Relaxed point defects in NaLiAl3SbTe4 (P1)

Each is one defect in a periodic cell, named by the atoms that it adds and removes. Nearby atoms may have rearranged, and its site needn't be the most stable one. Unless it was free, the lattice is the bulk crystal's, which may come from another functional.

Li in place of one Te atom (Al15Li6Na5Sb5Te19, charge +2, atomic moments summing to 0.3 μB), relaxed in r2SCAN+rVV10:
50
Lattice="3.7353 -8.7198 -6.5921 4.0953 -8.8576 6.9572 -10.4559 -5.8618 -0.2072" pbc="T T T"
Te 0.942 -9.4 -5.995
Al -2.702 -13.004 -5.272
Te -5.361 -13.243 -4.79
Al 0.64 -11.37 -4.293
Al -6.734 -11.086 -4.042
Te 2.72 -12.803 -3.916
Li 2.571 -8.372 -3.786
Sb -3.983 -17.529 -3.174
Sb -1.654 -11.755 -3.162
Sb 1.227 -5.949 -3.173
Li -4.718 -14.966 -2.778
Li -2.763 -9.268 -2.731
Li 2.608 -15.242 -2.433
Te -5.318 -9.977 -2.151
Te -0.054 -15.626 -2.071
Al -6.625 -7.794 -1.531
Al -4.087 -19.42 -1.309
Al -1.353 -13.547 -1.196
Al 1.176 -7.738 -1.193
Te -9.06 -8.596 -0.905
Te -1.223 -8.543 -0.579
Na 2.695 -11.371 -0.504
Te -3.765 -14.185 -0.446
Te 3.967 -14.211 -0.317
Na 0.027 -17.657 0.101
Na -5.358 -11.763 0.289
Na -2.362 -5.959 0.543
Te -5.403 -6.667 0.621
Te -2.84 -18.301 0.812
Te -0.008 -12.421 0.856
Te 2.201 -6.529 0.941
Al -3.814 -15.865 1.559
Al -1.12 -10.045 1.574
Al 1.469 -3.985 1.57
Al 3.967 -15.794 1.742
Te 4.027 -10.344 2.13
Te -3.651 -10.345 2.243
Te 1.461 -16.245 2.303
Al -5.188 -8.279 2.777
Al 0.003 -14.162 2.968
Al 2.576 -8.296 2.951
Sb -2.53 -14.766 3.577
Sb 0.094 -8.921 3.625
Li 3.909 -12.339 4.042
Li -3.765 -12.372 4.07
Te -6.455 -12.752 4.433
Te 1.411 -13.048 4.931
Al 0.066 -10.87 5.398
Te -2.323 -11.523 6.238
Na -6.225 -14.86 6.415

Li in place of one Te atom (Al15Li6Na5Sb5Te19, charge -2, atomic moments summing to 0.4 μB), relaxed in r2SCAN+rVV10:
50
Lattice="3.7353 -8.7198 -6.5921 4.0953 -8.8576 6.9572 -10.4559 -5.8618 -0.2072" pbc="T T T"
Na 2.875 -8.792 -6.135
Li -1.139 -9.617 -5.417
Al -2.664 -12.775 -5.244
Te -5.249 -13.086 -4.826
Al 1.071 -11.205 -4.665
Al -6.762 -11.047 -4.063
Sb -3.977 -17.604 -3.307
Sb -1.302 -11.656 -3.301
Sb 1.169 -5.667 -3.291
Li -5.273 -15.14 -2.938
Te 2.453 -9.696 -2.691
Li -2.726 -9.267 -2.725
Li 2.769 -15.345 -2.441
Te -5.414 -9.74 -2.195
Te -0.043 -15.559 -2.146
Al -6.797 -7.607 -1.519
Al 1.256 -7.643 -1.544
Al -4.084 -19.419 -1.362
Al -1.38 -13.439 -1.331
Te -3.783 -14.302 -0.702
Te -9.218 -8.228 -0.701
Te -1.054 -8.562 -0.614
Te 3.995 -14.124 -0.324
Na 2.593 -11.486 -0.294
Na 0.078 -17.619 0.019
Na -5.089 -11.721 0.057
Na -2.48 -6.076 0.205
Te -5.472 -6.537 0.589
Te -2.786 -18.228 0.75
Te 2.47 -6.593 0.725
Te -0.138 -12.432 0.851
Al 1.47 -4.145 1.444
Al -3.809 -15.801 1.464
Al 4.26 -16.05 1.594
Al -0.981 -9.931 1.656
Te 4.071 -10.29 2.142
Te 1.528 -16.181 2.242
Te -3.606 -10.246 2.189
Te -0.965 -4.589 2.276
Al -5.215 -8.206 2.708
Al -0.04 -14.181 2.947
Al 2.621 -8.206 2.934
Sb -2.617 -14.624 3.524
Sb 0.288 -9.07 3.805
Li -3.793 -12.187 4.185
Li 3.998 -12.166 4.19
Te -6.467 -12.9 4.691
Te 1.496 -13.118 4.776
Al 0.819 -10.83 6.002
Te -1.932 -11.372 6.214

Li in place of one Sb atom (Al15Li6Na5Sb4Te20, charge +2), relaxed in r2SCAN+rVV10:
50
Lattice="3.7353 -8.7198 -6.5921 4.0953 -8.8576 6.9572 -10.4559 -5.8618 -0.2072" pbc="T T T"
Te 1.058 -9.428 -6.072
Te -5.268 -13.309 -4.612
Al -2.602 -13.151 -4.63
Al -6.659 -11.155 -4.052
Al 1.984 -10.768 -4.078
Sb -3.914 -17.565 -3.262
Li -2.496 -9.657 -3.214
Sb 1.253 -5.846 -3.244
Li -5.389 -15.295 -2.739
Li 2.637 -15.316 -2.579
Li -3.756 -7.145 -2.265
Te -0.056 -15.602 -2.242
Te -5.152 -9.917 -2.227
Al -1.768 -13.653 -1.987
Te 2.459 -9.882 -1.78
Al -6.61 -7.789 -1.562
Al -3.968 -19.433 -1.378
Al 1.081 -7.672 -1.361
Te -8.974 -8.592 -0.863
Te -1.364 -8.544 -0.803
Te -3.913 -14.403 -0.683
Te 4.093 -14.376 -0.496
Na 0.118 -17.738 -0.149
Te 1.605 -20.343 0.175
Na -5.212 -11.85 0.156
Na -2.459 -5.838 0.224
Te -0.407 -12.466 0.35
Na 2.564 -12 0.433
Te -5.377 -6.698 0.613
Te -2.73 -18.343 0.779
Te 2.326 -6.707 0.816
Al -1.191 -10.092 1.399
Al -3.741 -15.907 1.462
Al 1.664 -4.191 1.513
Al 4.148 -15.812 1.663
Te 1.523 -16.208 2.085
Te -0.896 -4.421 2.234
Te -3.619 -10.529 2.314
Te 4.172 -10.381 2.328
Al -0.094 -14.082 2.484
Al -5.115 -8.411 2.678
Al 2.607 -8.365 2.953
Sb -2.462 -14.77 3.483
Sb 0.078 -9.054 3.512
Li 3.981 -12.365 4.179
Te -6.37 -12.8 4.382
Li -3.591 -12.396 4.421
Te 1.317 -13.073 4.533
Al 0.048 -10.94 5.441
Na -6.083 -14.764 6.54

Li in place of one Sb atom (Al15Li6Na5Sb4Te20, charge -2), loosely relaxed in r2SCAN+rVV10:
50
Lattice="3.7353 -8.7198 -6.5921 4.0953 -8.8576 6.9572 -10.4559 -5.8618 -0.2072" pbc="T T T"
Te 0.825 -9.546 -5.875
Al -2.49 -12.913 -5.241
Te -5.145 -13.39 -4.755
Al -6.654 -11.34 -4.184
Al 1.053 -11.426 -3.829
Sb -3.89 -17.592 -3.268
Sb 1.26 -5.95 -3.24
Al -1.136 -12.508 -3.137
Li -5.333 -15.257 -2.71
Li 2.585 -15.197 -2.563
Li -2.395 -10.023 -2.622
Te -0.189 -15.093 -2.549
Te -5.252 -10.059 -2.319
Te 2.474 -9.943 -2.074
Li -3.63 -7.248 -1.895
Al -6.734 -7.973 -1.729
Al -3.993 -19.449 -1.357
Al 1.189 -7.812 -1.348
Te -9.056 -8.722 -0.875
Te -3.711 -14.6 -0.684
Te -1.279 -8.43 -0.528
Te 4.039 -14.33 -0.387
Te 1.275 -20.054 -0.313
Na -0.057 -17.179 -0.251
Na -4.856 -12.007 0.02
Na 0.007 -0.29 0.016
Na 2.553 -11.803 0.275
Te -5.563 -6.837 0.335
Te -2.765 -18.384 0.787
Te -0.338 -12.461 0.795
Te 2.591 -6.785 0.753
Na -2.783 -5.924 0.901
Al -3.887 -15.903 1.433
Al 1.767 -4.298 1.501
Al -1.106 -10.09 1.603
Al 4.045 -15.916 1.713
Te -0.695 -4.476 2.25
Te 1.441 -16.22 2.32
Te -3.671 -10.347 2.263
Te 4.075 -10.507 2.527
Al -5.158 -8.203 2.628
Al -0.055 -14.02 2.865
Al 2.612 -8.371 2.955
Sb -2.544 -14.858 3.486
Sb 0.098 -8.915 3.639
Li -3.771 -12.438 4.119
Li 3.859 -12.578 4.283
Te -6.449 -12.923 4.562
Te 1.254 -13.089 5.008
Al -0.01 -10.792 5.531

Li in place of one Sb atom (Al15Li6Na5Sb4Te20, charge -4), loosely relaxed in r2SCAN+rVV10:
50
Lattice="3.7353 -8.7198 -6.5921 4.0953 -8.8576 6.9572 -10.4559 -5.8618 -0.2072" pbc="T T T"
Na 3.733 -9.009 -6.283
Te 0.764 -9.341 -5.922
Te -5.084 -13.103 -4.711
Al -2.362 -12.018 -4.546
Al -6.728 -11.208 -4.13
Al -0.041 -11.309 -3.589
Sb -3.876 -17.649 -3.355
Sb 1.179 -5.786 -3.25
Li -2.444 -9.471 -3.122
Li -5.239 -15.174 -2.786
Li 2.648 -15.021 -2.798
Al -1.199 -13.422 -2.749
Te 0.04 -15.822 -2.469
Te -5.191 -9.868 -2.441
Te 2.41 -9.801 -2.328
Al -6.541 -7.79 -1.624
Al -4.004 -19.429 -1.415
Al 1.202 -7.754 -1.431
Li -1.952 -11.508 -1.021
Te -8.939 -8.575 -0.892
Te -3.49 -14.377 -0.77
Te -1.238 -8.528 -0.652
Te 3.999 -14.174 -0.495
Na -5.256 -12.04 -0.353
Te 1.301 -20.016 -0.29
Na 2.722 -11.515 0.029
Na -0.006 -17.332 0.108
Na -2.646 -5.942 0.334
Te -5.502 -6.725 0.482
Te -2.841 -18.298 0.751
Te 2.422 -6.675 0.775
Te -0.035 -12.37 0.87
Al -3.743 -15.752 1.394
Al -1.034 -10.03 1.549
Al 1.464 -4.205 1.498
Al 4.077 -15.753 1.61
Te -3.632 -10.611 1.874
Te -1.023 -4.236 2.08
Te 1.522 -15.995 2.336
Te 4.167 -10.345 2.364
Al -5.12 -8.465 2.401
Al 2.624 -8.296 2.935
Al -0.011 -13.929 2.998
Sb -2.511 -14.718 3.505
Sb 0.093 -8.771 3.555
Li -3.772 -12.318 4.115
Li 3.916 -12.321 4.264
Te -6.46 -12.948 4.637
Te 1.29 -12.752 4.959
Al -0.075 -10.543 5.528

Li in place of one Sb atom (Al15Li6Na5Sb4Te20, charge +1, atomic moments summing to 0.4 μB), relaxed in r2SCAN+rVV10:
50
Lattice="3.7353 -8.7198 -6.5921 4.0953 -8.8576 6.9572 -10.4559 -5.8618 -0.2072" pbc="T T T"
Te 1.037 -9.459 -6.021
Te -5.217 -13.269 -4.592
Al -2.546 -13.121 -4.624
Al -6.667 -11.148 -4.057
Al 1.188 -11.036 -3.811
Sb -3.889 -17.582 -3.263
Li -2.392 -9.751 -3.332
Sb 1.24 -5.846 -3.265
Li -5.362 -15.303 -2.778
Li 2.683 -15.279 -2.665
Te -0.02 -15.621 -2.256
Te -5.119 -9.899 -2.264
Li -3.646 -7.194 -2.228
Al -1.694 -13.628 -2.004
Te 2.498 -9.828 -1.903
Al -6.573 -7.775 -1.568
Al -3.97 -19.45 -1.386
Al 1.118 -7.696 -1.374
Te -8.941 -8.578 -0.88
Te -1.345 -8.598 -0.853
Te -3.869 -14.372 -0.705
Te 4.077 -14.35 -0.507
Na -10.253 -5.981 -0.253
Na 0.11 -17.708 -0.108
Na -5.253 -11.845 0.105
Te 1.593 -20.328 0.166
Na 2.617 -11.87 0.306
Na -2.358 -5.922 0.269
Te -0.343 -12.473 0.354
Te -5.33 -6.687 0.604
Te -2.741 -18.331 0.77
Te 2.287 -6.663 0.833
Al -3.721 -15.872 1.447
Al -1.176 -10.109 1.379
Al 1.572 -4.138 1.538
Al 4.177 -15.854 1.615
Te 1.544 -16.181 2.1
Te -3.623 -10.545 2.272
Te 4.195 -10.363 2.322
Te -0.964 -4.363 2.257
Al -0.048 -14.056 2.533
Al -5.1 -8.413 2.661
Al 2.608 -8.352 2.942
Sb -2.437 -14.755 3.479
Sb 0.081 -9.057 3.494
Li 3.983 -12.361 4.182
Li -3.618 -12.4 4.406
Te -6.392 -12.869 4.471
Te 1.318 -13.041 4.603
Al 0.07 -10.863 5.503

Li in place of one Sb atom (Al15Li6Na5Sb4Te20, charge -1, atomic moments summing to 0.3 μB), loosely relaxed in r2SCAN+rVV10:
50
Lattice="3.7353 -8.7198 -6.5921 4.0953 -8.8576 6.9572 -10.4559 -5.8618 -0.2072" pbc="T T T"
Te 0.801 -9.612 -5.797
Al -2.678 -12.997 -5.144
Te -5.293 -13.397 -4.72
Al -6.688 -11.264 -4.135
Al 1.06 -11.341 -3.611
Sb -3.921 -17.562 -3.232
Sb 1.232 -5.913 -3.229
Al -1.093 -12.743 -3.106
Li -2.403 -9.918 -2.998
Li -5.323 -15.219 -2.625
Te -0.058 -15.218 -2.618
Li 2.717 -15.23 -2.589
Te -5.218 -10.039 -2.281
Li -3.651 -7.228 -1.963
Te 2.491 -9.892 -1.918
Al -6.702 -7.914 -1.728
Al -3.992 -19.448 -1.343
Al 1.145 -7.756 -1.321
Te -9.032 -8.665 -0.89
Te -3.572 -14.472 -0.753
Te -1.304 -8.565 -0.651
Te 4.05 -14.347 -0.373
Te 1.275 -20.125 -0.22
Na -0.026 -17.237 -0.238
Na -0.079 -0.289 -0.027
Na -5.049 -12.066 0.061
Na 2.585 -11.826 0.389
Te -5.544 -6.763 0.373
Te -0.298 -12.476 0.747
Te -2.747 -18.357 0.78
Te 2.422 -6.71 0.831
Na -2.612 -6.151 0.832
Al -3.776 -15.827 1.352
Al 1.671 -4.183 1.531
Al -1.128 -10.131 1.566
Al 4.087 -15.934 1.721
Te -3.697 -10.388 2.228
Te 1.475 -16.223 2.287
Te -0.816 -4.403 2.257
Te 4.183 -10.398 2.441
Al -5.184 -8.252 2.604
Al -0.028 -14.021 2.823
Al 2.603 -8.372 2.968
Sb -2.502 -14.827 3.457
Sb 0.098 -9.004 3.636
Li -3.755 -12.431 4.148
Li 3.878 -12.474 4.217
Te -6.454 -12.91 4.553
Te 1.277 -13.098 4.969
Al -0.024 -10.853 5.575

Li in place of one Sb atom (Al15Li6Na5Sb4Te20, charge -3, atomic moments summing to 0.3 μB), relaxed in r2SCAN+rVV10:
50
Lattice="3.7353 -8.7198 -6.5921 4.0953 -8.8576 6.9572 -10.4559 -5.8618 -0.2072" pbc="T T T"
Na 3.711 -8.888 -6.291
Te 0.773 -9.404 -5.875
Te -5.101 -13.034 -4.684
Al -2.447 -11.95 -4.446
Al -6.761 -11.144 -4.106
Sb -3.912 -17.641 -3.365
Al 0.068 -11.225 -3.427
Sb 1.148 -5.77 -3.257
Li -2.544 -9.433 -3.049
Li -5.22 -15.148 -2.829
Li 2.641 -15.078 -2.798
Al -1.15 -13.505 -2.817
Te 0.028 -15.881 -2.447
Te -5.253 -9.863 -2.35
Te 2.432 -9.769 -2.301
Al -6.562 -7.731 -1.584
Al -4.021 -19.421 -1.415
Al 1.183 -7.722 -1.424
Te -3.436 -14.291 -0.866
Li -2.113 -11.704 -0.895
Te -8.995 -8.474 -0.882
Te -1.222 -8.618 -0.678
Te 4 -14.232 -0.491
Na -5.349 -12.078 -0.264
Te 1.418 -20.185 -0.235
Na 2.747 -11.561 0.018
Na 0.076 -17.51 0.08
Na -2.547 -5.992 0.139
Te -5.445 -6.688 0.507
Te -2.827 -18.26 0.735
Te -0.019 -12.397 0.824
Te 2.294 -6.598 0.798
Al -3.646 -15.683 1.343
Al 1.341 -4.11 1.503
Al 4.061 -15.796 1.626
Al -1.018 -10.072 1.553
Te -3.627 -10.634 1.89
Te -1.161 -4.258 2.108
Te 4.232 -10.231 2.233
Te 1.501 -16.053 2.309
Al -5.136 -8.487 2.383
Al 2.619 -8.261 2.917
Al 0.03 -13.949 2.964
Sb -2.476 -14.69 3.5
Sb 0.105 -8.814 3.566
Li -3.771 -12.324 4.135
Li 3.997 -12.213 4.154
Te -6.459 -12.921 4.62
Te 1.396 -12.75 4.867
Al -0.007 -10.601 5.534

Li in place of one Al atom (Al14Li6Na5Sb5Te20, charge -1, atomic moments summing to 0.4 μB), relaxed in r2SCAN+rVV10:
50
Lattice="3.7353 -8.7198 -6.5921 4.0953 -8.8576 6.9572 -10.4559 -5.8618 -0.2072" pbc="T T T"
Te 0.727 -9.372 -5.975
Al -2.774 -12.875 -5.306
Te -5.31 -13.206 -4.717
Al -6.764 -11.101 -4.079
Li 1.265 -10.973 -3.863
Sb -3.994 -17.539 -3.274
Sb -1.442 -11.838 -3.266
Sb 1.188 -5.816 -3.234
Li -2.577 -9.227 -2.889
Li -5.28 -15.153 -2.776
Li 2.617 -15.148 -2.648
Te -5.234 -9.814 -2.344
Te -0.056 -15.644 -2.106
Te 2.635 -9.754 -1.995
Al -6.611 -7.704 -1.546
Al -4.075 -19.376 -1.383
Al 1.295 -7.71 -1.363
Al -1.501 -13.617 -1.307
Te -8.967 -8.516 -0.801
Te -1.162 -8.464 -0.701
Te -3.874 -14.361 -0.58
Te 3.969 -14.196 -0.455
Na -5.147 -11.726 -0.058
Na -0.116 -0.215 0.045
Na -2.474 -5.899 0.084
Na 0.039 -17.561 0.2
Na 2.648 -11.618 0.237
Te -5.413 -6.561 0.594
Te -2.84 -18.28 0.772
Te -0.232 -12.423 0.774
Te 2.474 -6.579 0.81
Al -1.151 -9.949 1.446
Al -3.79 -15.859 1.558
Al 4.09 -15.774 1.624
Al 1.455 -4.185 1.557
Te -3.694 -10.294 2.105
Te -1.017 -4.45 2.164
Te 1.517 -16.05 2.284
Te 4.142 -10.325 2.456
Al -5.229 -8.238 2.711
Al -0.04 -14.042 2.93
Al 2.601 -8.231 2.926
Sb 0.074 -8.84 3.482
Sb -2.541 -14.683 3.551
Li -3.88 -12.305 3.983
Li 3.989 -12.332 4.294
Te -6.497 -12.838 4.595
Te 1.326 -12.782 4.781
Al -0.008 -10.612 5.443
Te -2.421 -11.448 6.135

Al in place of one Te atom (Al16Li5Na5Sb5Te19, charge +1), relaxed in r2SCAN+rVV10:
50
Lattice="3.7353 -8.7198 -6.5921 4.0953 -8.8576 6.9572 -10.4559 -5.8618 -0.2072" pbc="T T T"
Te 0.981 -9.371 -6.013
Al -2.688 -12.699 -5.117
Te -5.217 -13.099 -4.501
Al 1.17 -11.069 -3.952
Al -6.68 -10.952 -4.023
Sb 1.217 -5.554 -3.411
Sb -4.064 -17.487 -3.277
Li -3.027 -9.521 -3.203
Sb -1.256 -11.623 -2.998
Li 2.554 -15.206 -2.699
Li -5.396 -15.145 -2.621
Te -0.077 -15.662 -2.106
Te -5.389 -9.807 -2.025
Te 2.221 -9.732 -1.928
Al 0.813 -7.368 -1.601
Al -4.028 -19.363 -1.407
Al -6.68 -7.588 -1.418
Al -1.376 -13.616 -1.198
Al -0.57 -9.458 -1.087
Te -9.088 -8.347 -0.776
Te 4.029 -14.355 -0.565
Te -3.812 -14.258 -0.568
Te 1.369 -20.055 -0.291
Na -2.271 -6.433 -0.154
Na -2.491 -23.26 0.112
Na -5.415 -11.852 0.246
Na 2.691 -11.832 0.222
Na 0.095 -17.409 0.259
Te 2.099 -6.566 0.706
Te -5.362 -6.405 0.68
Te -2.776 -18.223 0.752
Te -0.126 -12.65 0.941
Al -1.097 -10.161 1.362
Al -3.764 -15.803 1.547
Al 1.394 -4.068 1.509
Al 4.13 -15.759 1.629
Te -3.685 -10.238 2.044
Te -1.174 -4.462 2.026
Te 4.109 -10.238 2.264
Te 1.648 -16.164 2.481
Al -5.261 -8.201 2.694
Al 2.505 -8.224 2.845
Al 0.008 -14.194 3.086
Sb 0.022 -8.934 3.452
Sb -2.537 -14.677 3.599
Li -3.735 -12.203 4.009
Li 3.927 -12.124 4.226
Te -6.438 -12.732 4.328
Te 1.372 -12.887 4.909
Al 0.043 -10.696 5.449

Al in place of one Te atom (Al16Li5Na5Sb5Te19, charge +3), loosely relaxed in r2SCAN+rVV10:
50
Lattice="3.7353 -8.7198 -6.5921 4.0953 -8.8576 6.9572 -10.4559 -5.8618 -0.2072" pbc="T T T"
Te 0.924 -9.463 -6.038
Al -2.698 -12.938 -5.342
Te -5.265 -13.347 -4.875
Al -6.529 -11.193 -4.174
Al 0.952 -11.154 -3.924
Sb -1.529 -11.748 -3.27
Sb 1.51 -6.424 -3.338
Sb -3.974 -17.444 -2.998
Li -4.934 -14.932 -2.73
Li -2.634 -9.258 -2.662
Li 2.601 -15.194 -2.502
Al 1.127 -8.975 -2.492
Te -5.248 -10.006 -2.256
Te -0.033 -15.609 -2.075
Al -6.643 -7.903 -1.623
Al -4.024 -19.486 -1.304
Al -1.365 -13.512 -1.289
Te -9.09 -8.941 -0.912
Al 0.877 -5.985 -0.85
Te -0.729 -8.287 -0.645
Te -3.733 -14.23 -0.482
Te 4.004 -14.25 -0.361
Na 2.706 -11.526 -0.414
Na 0.06 -17.684 0.068
Na -5.138 -11.747 0.128
Na -2.749 -5.971 0.312
Te -5.611 -6.735 0.594
Te -2.813 -18.342 0.808
Te -0.05 -12.385 0.803
Te 2.497 -6.374 1.127
Al -3.779 -15.888 1.522
Al 3.903 -15.923 1.59
Al -1.026 -9.972 1.578
Al 1.519 -3.973 1.815
Te 4.058 -10.357 2.093
Te -3.599 -10.212 2.085
Te 1.435 -16.255 2.309
Te -1.058 -4.371 2.306
Al -5.204 -8.228 2.796
Al -0.034 -14.146 2.931
Al 2.626 -8.346 3.02
Sb -2.569 -14.789 3.568
Sb 0.124 -8.86 3.639
Li 3.89 -12.464 3.825
Li -3.733 -12.303 3.89
Te -6.365 -12.827 4.485
Te 1.423 -13.009 4.822
Al 0.075 -10.825 5.414
Te -2.321 -11.545 6.107
Na 4.198 -9.187 6.681

Al in place of one Te atom (Al16Li5Na5Sb5Te19, charge -1), relaxed in r2SCAN+rVV10:
50
Lattice="3.7353 -8.7198 -6.5921 4.0953 -8.8576 6.9572 -10.4559 -5.8618 -0.2072" pbc="T T T"
Na 3.406 -8.856 -6.03
Al 0.391 -9.601 -5.841
Al -2.633 -12.77 -5.349
Te -5.158 -13.095 -4.583
Al -6.753 -11.057 -4.049
Al 1.441 -11.035 -4.017
Sb -1.221 -11.596 -3.451
Sb -3.981 -17.601 -3.25
Sb 1.212 -5.827 -3.218
Li -5.278 -15.197 -2.801
Li -2.675 -9.291 -2.849
Li 2.638 -15.234 -2.463
Te -5.364 -9.717 -2.263
Te -0.081 -15.593 -2.151
Te 2.6 -9.87 -1.912
Al -6.741 -7.606 -1.554
Al -1.418 -13.436 -1.498
Al 1.247 -7.704 -1.351
Al -4.1 -19.428 -1.324
Te -3.79 -14.288 -0.719
Te -1.205 -8.405 -0.666
Te -9.126 -8.341 -0.728
Te 3.965 -14.209 -0.325
Na -5.156 -11.727 -0.086
Na 0.093 -17.652 0.046
Na -2.544 -5.793 0.019
Na 2.569 -11.721 0.431
Te -5.455 -6.543 0.569
Te -0.31 -12.406 0.727
Te -2.807 -18.27 0.756
Te 2.467 -6.593 0.825
Al -3.729 -15.798 1.435
Al -1.188 -9.936 1.46
Al 1.515 -4.143 1.511
Al 4.103 -15.948 1.689
Te -3.741 -10.293 2.118
Te 1.465 -16.154 2.224
Te -0.964 -4.57 2.232
Te 4.204 -10.252 2.372
Al -5.24 -8.212 2.685
Al -0.061 -14.122 2.842
Al 2.568 -8.259 2.968
Sb -2.579 -14.638 3.48
Sb 0.063 -8.908 3.521
Li -4.068 -12.374 3.931
Li 4.067 -12.284 4.236
Te 1.391 -12.843 4.588
Te -6.61 -12.98 4.776
Al 0.04 -10.752 5.468
Te -2.444 -11.574 5.974

Al in place of one Te atom (Al16Li5Na5Sb5Te19, charge -3), relaxed in r2SCAN+rVV10:
50
Lattice="3.7353 -8.7198 -6.5921 4.0953 -8.8576 6.9572 -10.4559 -5.8618 -0.2072" pbc="T T T"
Na -6.727 -14.49 -6.678
Al 1.007 -9.49 -6.095
Al -2.639 -12.739 -5.251
Te -5.167 -13.139 -4.532
Al 1.246 -10.923 -4.077
Al -6.745 -11.088 -3.999
Sb -4.01 -17.528 -3.257
Sb -1.277 -11.694 -3.278
Sb 1.199 -5.793 -3.246
Li -2.573 -9.255 -2.99
Li -5.404 -15.208 -2.751
Li 2.586 -15.224 -2.438
Te -5.256 -9.741 -2.272
Te -0.143 -15.69 -2.026
Te 2.478 -9.853 -1.896
Al -6.681 -7.68 -1.502
Al -4.091 -19.383 -1.37
Al -1.556 -13.543 -1.422
Al 1.191 -7.658 -1.385
Te -9.073 -8.407 -0.718
Te -1.277 -8.321 -0.71
Te -3.91 -14.42 -0.598
Te 4.036 -14.238 -0.342
Na -5.181 -11.786 -0.087
Na -2.533 -5.682 0.061
Na 0.136 -17.697 0.206
Na 2.509 -11.806 0.367
Te -5.434 -6.527 0.612
Te -2.8 -18.314 0.785
Te -0.401 -12.419 0.752
Te 2.406 -6.587 0.81
Al -1.197 -9.888 1.394
Al -3.838 -15.915 1.546
Al 4.345 -16.103 1.619
Al 1.442 -4.15 1.57
Te -3.748 -10.269 2.058
Te 1.567 -16.062 2.162
Te -1.029 -4.502 2.329
Te 4.076 -10.346 2.427
Al -5.248 -8.208 2.707
Al -0.108 -14.188 2.831
Al 2.503 -8.264 2.943
Sb -2.63 -14.715 3.538
Sb 0.002 -8.908 3.505
Li -3.887 -12.317 3.887
Li 3.944 -12.329 4.337
Te -6.488 -12.788 4.468
Te 1.268 -12.845 4.587
Al 0.099 -10.663 5.567
Te -2.422 -11.58 6.048

Al in place of one Te atom (Al16Li5Na5Sb5Te19, charge +2, atomic moments summing to 0.3 μB), relaxed in r2SCAN+rVV10:
50
Lattice="3.7353 -8.7198 -6.5921 4.0953 -8.8576 6.9572 -10.4559 -5.8618 -0.2072" pbc="T T T"
Te 0.997 -9.37 -6.046
Al -2.74 -12.693 -5.167
Te -5.246 -13.086 -4.491
Al 1.155 -11.103 -4.039
Al -6.712 -10.946 -3.984
Sb 1.172 -5.594 -3.373
Sb -4.07 -17.5 -3.261
Li -3.116 -9.621 -3.307
Sb -1.254 -11.66 -3.047
Li 2.532 -15.167 -2.68
Li -5.341 -15.137 -2.647
Te -0.07 -15.674 -2.082
Te -5.411 -9.81 -1.997
Te 2.235 -9.809 -1.968
Al 1.068 -7.423 -1.541
Al -4.025 -19.383 -1.393
Al -6.68 -7.571 -1.426
Al -1.385 -13.626 -1.214
Al -0.508 -9.624 -1.161
Te -9.093 -8.326 -0.79
Te -3.813 -14.265 -0.574
Te 4.042 -14.401 -0.543
Te 1.323 -19.992 -0.294
Na -2.35 -6.384 -0.155
Na -2.464 -23.227 0.091
Na 2.72 -11.887 0.233
Na 0.063 -17.345 0.336
Na -5.405 -11.877 0.252
Te -5.393 -6.382 0.69
Te -2.8 -18.242 0.78
Te 2.109 -6.572 0.756
Te -0.143 -12.579 0.907
Al -1.111 -10.096 1.428
Al -3.761 -15.808 1.543
Al 1.398 -4.027 1.497
Al 4.115 -15.805 1.648
Te -3.684 -10.193 1.996
Te -1.158 -4.479 2.014
Te 4.113 -10.257 2.255
Te 1.657 -16.164 2.584
Al -5.278 -8.173 2.711
Al 2.55 -8.247 2.885
Al 0.005 -14.155 3.083
Sb 0.037 -8.864 3.472
Sb -2.536 -14.662 3.583
Li -3.696 -12.173 3.978
Li 3.909 -12.119 4.239
Te -6.394 -12.712 4.314
Te 1.348 -12.845 4.905
Al 0.002 -10.675 5.441

Al in place of one Te atom (Al16Li5Na5Sb5Te19, charge -2, atomic moments summing to 0.2 μB), relaxed in r2SCAN+rVV10:
50
Lattice="3.7353 -8.7198 -6.5921 4.0953 -8.8576 6.9572 -10.4559 -5.8618 -0.2072" pbc="T T T"
Na 3.453 -8.779 -6.211
Al 0.591 -9.504 -5.931
Al -2.629 -12.747 -5.298
Te -5.167 -13.126 -4.586
Al -6.733 -11.074 -4.029
Al 1.281 -10.985 -4.019
Sb -3.982 -17.576 -3.262
Sb -1.283 -11.686 -3.307
Sb 1.221 -5.792 -3.221
Li -2.617 -9.277 -2.929
Li -5.331 -15.211 -2.793
Li 2.609 -15.212 -2.478
Te -5.307 -9.714 -2.277
Te -0.106 -15.679 -2.078
Te 2.546 -9.868 -1.912
Al -6.709 -7.63 -1.527
Al -4.076 -19.404 -1.35
Al -1.506 -13.544 -1.444
Al 1.231 -7.685 -1.375
Te -9.096 -8.356 -0.717
Te -1.226 -8.376 -0.7
Te -3.869 -14.387 -0.647
Te 3.997 -14.174 -0.361
Na -5.146 -11.76 -0.122
Na -2.543 -5.76 0.028
Na 0.152 -17.685 0.149
Na 2.522 -11.736 0.423
Te -5.441 -6.533 0.592
Te -0.36 -12.434 0.741
Te -2.784 -18.294 0.769
Te 2.451 -6.582 0.807
Al -1.186 -9.925 1.414
Al -3.782 -15.874 1.503
Al 1.474 -4.144 1.536
Al 4.234 -15.953 1.631
Te -3.738 -10.294 2.069
Te 1.543 -16.09 2.205
Te -1.014 -4.514 2.254
Te 4.143 -10.301 2.42
Al -5.232 -8.221 2.686
Al -0.068 -14.146 2.848
Al 2.546 -8.251 2.95
Sb -2.594 -14.671 3.504
Sb 0.037 -8.897 3.487
Li -3.982 -12.34 3.913
Li 4.018 -12.306 4.301
Te 1.346 -12.835 4.598
Te -6.546 -12.906 4.653
Al 0.09 -10.684 5.496
Te -2.406 -11.581 6.001
